Relaxed structures from a DFT study of the etch step *CuCl + *Cl → CuCl2(g) (the Cu is an adatom, and takes Cl from the terrace) on Cu(111) with 1.1 Cl per nm² on its terrace

They can include metastable forms and reference structures, such as a clean host or a free molecule. Learned potentials proposed many of the starting structures, and made any amorphous part.

A slab (Cl2Cu65), relaxed in r2SCAN+rVV10 with the first 32 atoms held:
67
Lattice="10.07 0 0 -5.035 8.7209 0 0 0 22.5" pbc="T T F"
Cu 0 1.454 6
Cu 2.518 1.454 6
Cu 5.035 1.454 6
Cu 7.553 1.454 6
Cu -1.259 3.634 6
Cu 1.259 3.634 6
Cu 3.776 3.634 6
Cu 6.294 3.634 6
Cu -2.517 5.814 6
Cu 0 5.814 6
Cu 2.517 5.814 6
Cu 5.035 5.814 6
Cu -3.776 7.994 6
Cu -1.259 7.994 6
Cu 1.259 7.994 6
Cu 3.776 7.994 6
Cu 1.259 0.727 8.056
Cu 3.776 0.727 8.056
Cu 6.294 0.727 8.056
Cu 8.811 0.727 8.056
Cu 0 2.907 8.056
Cu 2.517 2.907 8.056
Cu 5.035 2.907 8.056
Cu 7.552 2.907 8.056
Cu -1.259 5.087 8.056
Cu 1.259 5.087 8.056
Cu 3.776 5.087 8.056
Cu 6.294 5.087 8.056
Cu -2.518 7.267 8.056
Cu 0 7.267 8.056
Cu 2.518 7.267 8.056
Cu 5.035 7.267 8.056
Cu 0.004 0.009 10.113
Cu 2.5 0.007 10.117
Cu 5.023 0.005 10.084
Cu 7.548 0.007 10.094
Cu -1.242 2.177 10.123
Cu 1.255 2.188 10.137
Cu 3.754 2.159 10.095
Cu 6.286 2.19 10.087
Cu 0.006 4.361 10.109
Cu 2.511 4.361 10.066
Cu 5.039 4.381 10.104
Cu 7.55 4.362 10.087
Cu -1.268 6.537 10.099
Cu 3.79 6.538 10.109
Cu 1.24 6.556 10.068
Cu 6.269 6.549 10.162
Cu 3.788 3.591 12.045
Cu 2.455 5.866 12.042
Cu 5.046 1.448 12.117
Cu 7.53 1.465 12.133
Cu 6.309 3.625 12.118
Cu -1.26 3.653 12.132
Cu -2.503 5.797 12.129
Cu -1.237 7.981 12.11
Cu 1.24 8.015 12.125
Cu 3.733 8.009 12.101
Cu -0.05 1.494 12.192
Cu 2.553 1.479 12.219
Cu 1.277 3.693 12.206
Cu -0.009 5.823 12.162
Cu -3.776 7.952 12.178
Cu 5.005 5.792 12.289
Cu 2.831 4.578 13.942
Cl 1.206 0.676 14.009
Cl 4.643 5.627 14.62

A slab (Cl2Cu65), relaxed in r2SCAN+rVV10 with the first 32 atoms held:
67
Lattice="10.07 0 0 -5.035 8.7209 0 0 0 22.5" pbc="T T F"
Cu 0 1.454 6
Cu 2.518 1.454 6
Cu 5.035 1.454 6
Cu 7.553 1.454 6
Cu -1.259 3.634 6
Cu 1.259 3.634 6
Cu 3.776 3.634 6
Cu 6.294 3.634 6
Cu -2.517 5.814 6
Cu 0 5.814 6
Cu 2.517 5.814 6
Cu 5.035 5.814 6
Cu -3.776 7.994 6
Cu -1.259 7.994 6
Cu 1.259 7.994 6
Cu 3.776 7.994 6
Cu 1.259 0.727 8.056
Cu 3.776 0.727 8.056
Cu 6.294 0.727 8.056
Cu 8.811 0.727 8.056
Cu 0 2.907 8.056
Cu 2.517 2.907 8.056
Cu 5.035 2.907 8.056
Cu 7.552 2.907 8.056
Cu -1.259 5.087 8.056
Cu 1.259 5.087 8.056
Cu 3.776 5.087 8.056
Cu 6.294 5.087 8.056
Cu -2.518 7.267 8.056
Cu 0 7.267 8.056
Cu 2.518 7.267 8.056
Cu 5.035 7.267 8.056
Cu 0.007 0.004 10.105
Cu 2.511 0.008 10.12
Cu 5.027 0.009 10.094
Cu 7.546 0.005 10.093
Cu -1.246 2.175 10.12
Cu 1.254 2.162 10.094
Cu 3.753 2.183 10.136
Cu 6.282 2.19 10.089
Cu -0.013 4.379 10.108
Cu 2.518 4.361 10.063
Cu 5.026 4.359 10.096
Cu 7.541 4.362 10.088
Cu -1.247 6.53 10.138
Cu 1.236 6.538 10.114
Cu -3.78 6.558 10.126
Cu 3.787 6.55 10.071
Cu 1.252 3.622 12.031
Cu 2.558 5.853 12.05
Cu 5.041 1.466 12.132
Cu 7.525 1.463 12.132
Cu -1.293 3.638 12.119
Cu 6.28 3.636 12.131
Cu -2.527 5.796 12.13
Cu -1.233 7.993 12.115
Cu 1.255 8.021 12.125
Cu 3.748 7.994 12.098
Cu -0.058 1.473 12.174
Cu 2.556 1.485 12.222
Cu 3.776 3.657 12.201
Cu 5.024 5.802 12.155
Cu -3.775 7.943 12.183
Cu 0.006 5.812 12.307
Cu 2.29 4.514 13.946
Cl 1.198 0.698 14.011
Cl 0.434 5.472 14.625

A slab (Cl2Cu65), relaxed in r2SCAN+rVV10 with the first 32 atoms held:
67
Lattice="10.07 0 0 -5.035 8.7209 0 0 0 22.5" pbc="T T F"
Cu 0 1.454 6
Cu 2.518 1.454 6
Cu 5.035 1.454 6
Cu 7.553 1.454 6
Cu -1.259 3.634 6
Cu 1.259 3.634 6
Cu 3.776 3.634 6
Cu 6.294 3.634 6
Cu -2.517 5.814 6
Cu 0 5.814 6
Cu 2.517 5.814 6
Cu 5.035 5.814 6
Cu -3.776 7.994 6
Cu -1.259 7.994 6
Cu 1.259 7.994 6
Cu 3.776 7.994 6
Cu 1.259 0.727 8.056
Cu 3.776 0.727 8.056
Cu 6.294 0.727 8.056
Cu 8.811 0.727 8.056
Cu 0 2.907 8.056
Cu 2.517 2.907 8.056
Cu 5.035 2.907 8.056
Cu 7.552 2.907 8.056
Cu -1.259 5.087 8.056
Cu 1.259 5.087 8.056
Cu 3.776 5.087 8.056
Cu 6.294 5.087 8.056
Cu -2.518 7.267 8.056
Cu 0 7.267 8.056
Cu 2.518 7.267 8.056
Cu 5.035 7.267 8.056
Cu 2.511 0.013 10.093
Cu 10.06 0.012 10.09
Cu 1.253 2.197 10.104
Cu 3.77 2.187 10.1
Cu 6.293 2.184 10.116
Cu 8.797 2.187 10.121
Cu -0.019 4.34 10.104
Cu 2.508 4.356 10.068
Cu 5.041 4.352 10.129
Cu 7.549 4.352 10.125
Cu -1.272 6.549 10.076
Cu 3.775 6.549 10.07
Cu 6.285 6.548 10.086
Cu 1.258 6.556 10.085
Cu 0.014 8.707 10.136
Cu 7.529 0.006 10.161
Cu -0.066 5.821 12.043
Cu 2.575 5.807 12.043
Cu 0.027 1.447 12.117
Cu 2.506 1.464 12.139
Cu 4.99 1.451 12.113
Cu 5.036 5.835 12.121
Cu -2.546 5.856 12.103
Cu -3.784 8.008 12.139
Cu -1.296 8.006 12.127
Cu 3.804 7.99 12.119
Cu 7.554 1.417 12.182
Cu 3.744 3.639 12.154
Cu -1.213 3.663 12.226
Cu 1.268 3.651 12.192
Cu 6.239 3.665 12.192
Cu 1.239 7.968 12.291
Cu 1.253 5.373 13.924
Cl 7.494 2.879 14.015
Cl 1.278 7.467 14.611

A slab (Cl2Cu65), relaxed in r2SCAN+rVV10 with the first 32 atoms held:
67
Lattice="10.07 0 0 -5.035 8.7209 0 0 0 22.5" pbc="T T F"
Cu 0 1.454 6
Cu 2.518 1.454 6
Cu 5.035 1.454 6
Cu 7.553 1.454 6
Cu -1.259 3.634 6
Cu 1.259 3.634 6
Cu 3.776 3.634 6
Cu 6.294 3.634 6
Cu -2.517 5.814 6
Cu 0 5.814 6
Cu 2.517 5.814 6
Cu 5.035 5.814 6
Cu -3.776 7.994 6
Cu -1.259 7.994 6
Cu 1.259 7.994 6
Cu 3.776 7.994 6
Cu 1.259 0.727 8.056
Cu 3.776 0.727 8.056
Cu 6.294 0.727 8.056
Cu 8.811 0.727 8.056
Cu 0 2.907 8.056
Cu 2.517 2.907 8.056
Cu 5.035 2.907 8.056
Cu 7.552 2.907 8.056
Cu -1.259 5.087 8.056
Cu 1.259 5.087 8.056
Cu 3.776 5.087 8.056
Cu 6.294 5.087 8.056
Cu -2.518 7.267 8.056
Cu 0 7.267 8.056
Cu 2.518 7.267 8.056
Cu 5.035 7.267 8.056
Cu 5.03 0.005 10.094
Cu 7.546 0.004 10.094
Cu -1.265 2.204 10.132
Cu 1.252 2.166 10.076
Cu 3.768 2.203 10.132
Cu 6.287 2.18 10.095
Cu -2.513 4.362 10.119
Cu -0.017 4.367 10.101
Cu 2.523 4.369 10.101
Cu 5.018 4.361 10.118
Cu -1.262 6.541 10.102
Cu 1.253 6.535 10.114
Cu 3.768 6.542 10.103
Cu 6.288 6.539 10.094
Cu -2.521 8.719 10.088
Cu 5.027 8.719 10.088
Cu 1.252 3.574 12.038
Cu -0.004 1.43 12.128
Cu 2.508 1.43 12.128
Cu 5.033 1.447 12.137
Cu 7.54 1.447 12.138
Cu 6.287 3.62 12.116
Cu -2.543 5.835 12.124
Cu -0.005 5.843 12.146
Cu 2.511 5.844 12.147
Cu 5.05 5.835 12.122
Cu -3.783 7.997 12.134
Cu -1.268 8.01 12.122
Cu 1.25 8.008 12.141
Cu 3.771 8.011 12.122
Cu -1.269 3.621 12.231
Cu 3.773 3.623 12.229
Cu 1.251 4.828 14.124
Cl -0.874 4.653 14.442
Cl 3.383 4.681 14.434

A slab (Cl2Cu65), relaxed in r2SCAN+rVV10 with the first 32 atoms held:
67
Lattice="10.07 0 0 -5.035 8.7209 0 0 0 22.5" pbc="T T F"
Cu 0 1.454 6
Cu 2.518 1.454 6
Cu 5.035 1.454 6
Cu 7.553 1.454 6
Cu -1.259 3.634 6
Cu 1.259 3.634 6
Cu 3.776 3.634 6
Cu 6.294 3.634 6
Cu -2.517 5.814 6
Cu 0 5.814 6
Cu 2.517 5.814 6
Cu 5.035 5.814 6
Cu -3.776 7.994 6
Cu -1.259 7.994 6
Cu 1.259 7.994 6
Cu 3.776 7.994 6
Cu 1.259 0.727 8.056
Cu 3.776 0.727 8.056
Cu 6.294 0.727 8.056
Cu 8.811 0.727 8.056
Cu 0 2.907 8.056
Cu 2.517 2.907 8.056
Cu 5.035 2.907 8.056
Cu 7.552 2.907 8.056
Cu -1.259 5.087 8.056
Cu 1.259 5.087 8.056
Cu 3.776 5.087 8.056
Cu 6.294 5.087 8.056
Cu -2.518 7.267 8.056
Cu 0 7.267 8.056
Cu 2.518 7.267 8.056
Cu 5.035 7.267 8.056
Cu -0.003 0.004 10.089
Cu 2.514 0.002 10.091
Cu 5.028 0.006 10.096
Cu 7.547 0.004 10.094
Cu 1.253 2.181 10.085
Cu 3.768 2.203 10.128
Cu 6.285 2.187 10.096
Cu 8.807 2.186 10.092
Cu -0.009 4.382 10.111
Cu 2.523 4.359 10.107
Cu 5.012 4.36 10.128
Cu 7.545 4.367 10.095
Cu -3.778 6.545 10.09
Cu -1.246 6.536 10.125
Cu 1.237 6.541 10.11
Cu 3.774 6.549 10.085
Cu -0.015 1.449 12.124
Cu 2.495 1.436 12.124
Cu 5.035 1.453 12.124
Cu 7.546 1.46 12.134
Cu -1.284 3.621 12.123
Cu 1.234 3.601 12.082
Cu 6.295 3.637 12.123
Cu -2.536 5.819 12.118
Cu 5.041 5.847 12.124
Cu 2.535 5.855 12.081
Cu -3.783 8.001 12.133
Cu -1.27 8.012 12.118
Cu 1.258 8.025 12.125
Cu 3.774 8.014 12.123
Cu 3.758 3.648 12.264
Cu 0.002 5.814 12.253
Cu 1.939 4.699 14.189
Cl 3.752 3.634 14.601
Cl 0.127 5.769 14.588
